Relaxed crystal structures

Cs2ReCl2F4 (C2/m), relaxed in r2SCAN+rVV10:
{"group": "C2/m", "cell": {"a": 10.895, "b": 6.775, "c": 5.471, "beta": 85.94}, "sites": [["Cs", "4i", 0.3517, 0, 0.7469], ["Re", "2a", 0, 0, 0], ["Cl", "4i", 0.1529, 0, 0.2826], ["F", "8j", 0.0884, 0.2142, 0.8204]]}

RbReF5 (P4/mmm), relaxed in r2SCAN+rVV10:
{"group": "P4/mmm", "cell": {"a": 5.696, "c": 3.968}, "sites": [["Rb", "1d", 0.5, 0.5, 0.5], ["Re", "1a", 0, 0, 0], ["F", "1b", 0, 0, 0.5], ["F", "4j", 0.2406, 0.2406, 0]]}

ReCl2F2 (I4/mmm), relaxed in r2SCAN+rVV10:
{"group": "I4/mmm", "cell": {"a": 3.987, "c": 13.85}, "sites": [["Re", "2a", 0, 0, 0], ["F", "4c", 0, 0.5, 0], ["Cl", "4e", 0, 0, 0.1646]]}

ReClF3 (P4/nmm), relaxed in r2SCAN+rVV10:
{"group": "P4/nmm", "origin": 2, "cell": {"a": 3.972, "c": 10.755}, "sites": [["Re", "2c", 0.25, 0.25, 0.179], ["F", "4f", 0.75, 0.25, 0.1751], ["F", "2c", 0.25, 0.25, 0.0006], ["Cl", "2c", 0.25, 0.25, 0.3897]]}

ReF4 (Cmce), relaxed in r2SCAN+rVV10:
{"group": "Cmce", "cell": {"a": 5.713, "b": 9.182, "c": 4.723}, "sites": [["Re", "4a", 0, 0, 0], ["F", "8e", 0.25, 0.0812, 0.25], ["F", "8f", 0, 0.1598, 0.7442]]}

ReF4 (I4/mmm), relaxed in r2SCAN+rVV10:
{"group": "I4/mmm", "cell": {"a": 3.96, "c": 7.622}, "sites": [["Re", "2a", 0, 0, 0], ["F", "4c", 0, 0.5, 0], ["F", "4e", 0, 0, 0.2504]]}

SnReF8 (P4/mmm), relaxed in r2SCAN+rVV10:
{"group": "P4/mmm", "cell": {"a": 4.007, "c": 7.646}, "sites": [["Re", "1a", 0, 0, 0], ["Sn", "1d", 0.5, 0.5, 0.5], ["F", "2f", 0, 0.5, 0], ["F", "2e", 0, 0.5, 0.5], ["F", "2g", 0, 0, 0.2491], ["F", "2h", 0.5, 0.5, 0.2523]]}

GeReF8 (P4/mmm), relaxed in r2SCAN+rVV10:
{"group": "P4/mmm", "cell": {"a": 3.886, "c": 7.753}, "sites": [["Re", "1a", 0, 0, 0], ["Ge", "1d", 0.5, 0.5, 0.5], ["F", "2f", 0, 0.5, 0], ["F", "2e", 0, 0.5, 0.5], ["F", "2g", 0, 0, 0.2447], ["F", "2h", 0.5, 0.5, 0.2808]]}

ReTcF8 (P4/mmm), relaxed in r2SCAN+rVV10:
{"group": "P4/mmm", "cell": {"a": 3.952, "c": 7.646}, "sites": [["Re", "1a", 0, 0, 0], ["Tc", "1d", 0.5, 0.5, 0.5], ["F", "2f", 0, 0.5, 0], ["F", "2e", 0, 0.5, 0.5], ["F", "2g", 0, 0, 0.2492], ["F", "2h", 0.5, 0.5, 0.2537]]}

ReClF4 (Cm), relaxed in r2SCAN+rVV10:
{"group": "Cm", "cell": {"a": 10.724, "b": 3.978, "c": 7.295, "beta": 140.67}, "sites": [["Re", "2a", 0, 0, 0], ["F", "2a", 0.4881, 0, -0.0087], ["Cl", "2a", 0.3004, 0, 0.2211], ["F", "2a", 0.7463, 0, 0.8102], ["F", "2a", 0.8817, 0, 0.6356], ["F", "2a", 0.0925, 0, 0.3449]]}

ReF5 (I4/m), relaxed in r2SCAN+rVV10:
{"group": "I4/m", "cell": {"a": 6.251, "c": 3.97}, "sites": [["Re", "2a", 0, 0, 0], ["F", "2b", 0, 0, 0.5], ["F", "8h", 0.2805, 0.0944, 0]]}

GeReF8 (Amm2), relaxed in r2SCAN+rVV10:
{"group": "Amm2", "cell": {"a": 7.687, "b": 5.6, "c": 5.562}, "sites": [["Re", "2a", 0, 0, 0], ["Ge", "2b", 0.5, 0, 0.5668], ["F", "4d", 0, 0.2498, 0.2502], ["F", "4c", 0.2466, 0, -0.0009], ["F", "4e", 0.5, 0.2454, 0.7645], ["F", "4c", 0.2844, 0, 0.4984]]}

ScReF7 (I4mm), relaxed in r2SCAN+rVV10:
{"group": "I4mm", "cell": {"a": 3.962, "c": 15.515}, "sites": [["Re", "2a", 0, 0, 0.129], ["Sc", "2a", 0, 0, 0.8595], ["F", "2a", 0, 0, 0.2497], ["F", "2a", 0, 0, 0.0038], ["F", "2a", 0, 0, 0.7371], ["F", "4b", 0, 0.5, 0.1205], ["F", "4b", 0, 0.5, 0.8813]]}

SnReF8 (P4/mmm), relaxed in HSE06:
{"group": "P4/mmm", "cell": {"a": 4.033, "c": 8.268}, "sites": [["Re", "1a", 0, 0, 0], ["Sn", "1d", 0.5, 0.5, 0.5], ["F", "2f", 0, 0.5, 0], ["F", "2e", 0, 0.5, 0.5], ["F", "2g", 0, 0, 0.2287], ["F", "2h", 0.5, 0.5, 0.2726]]}
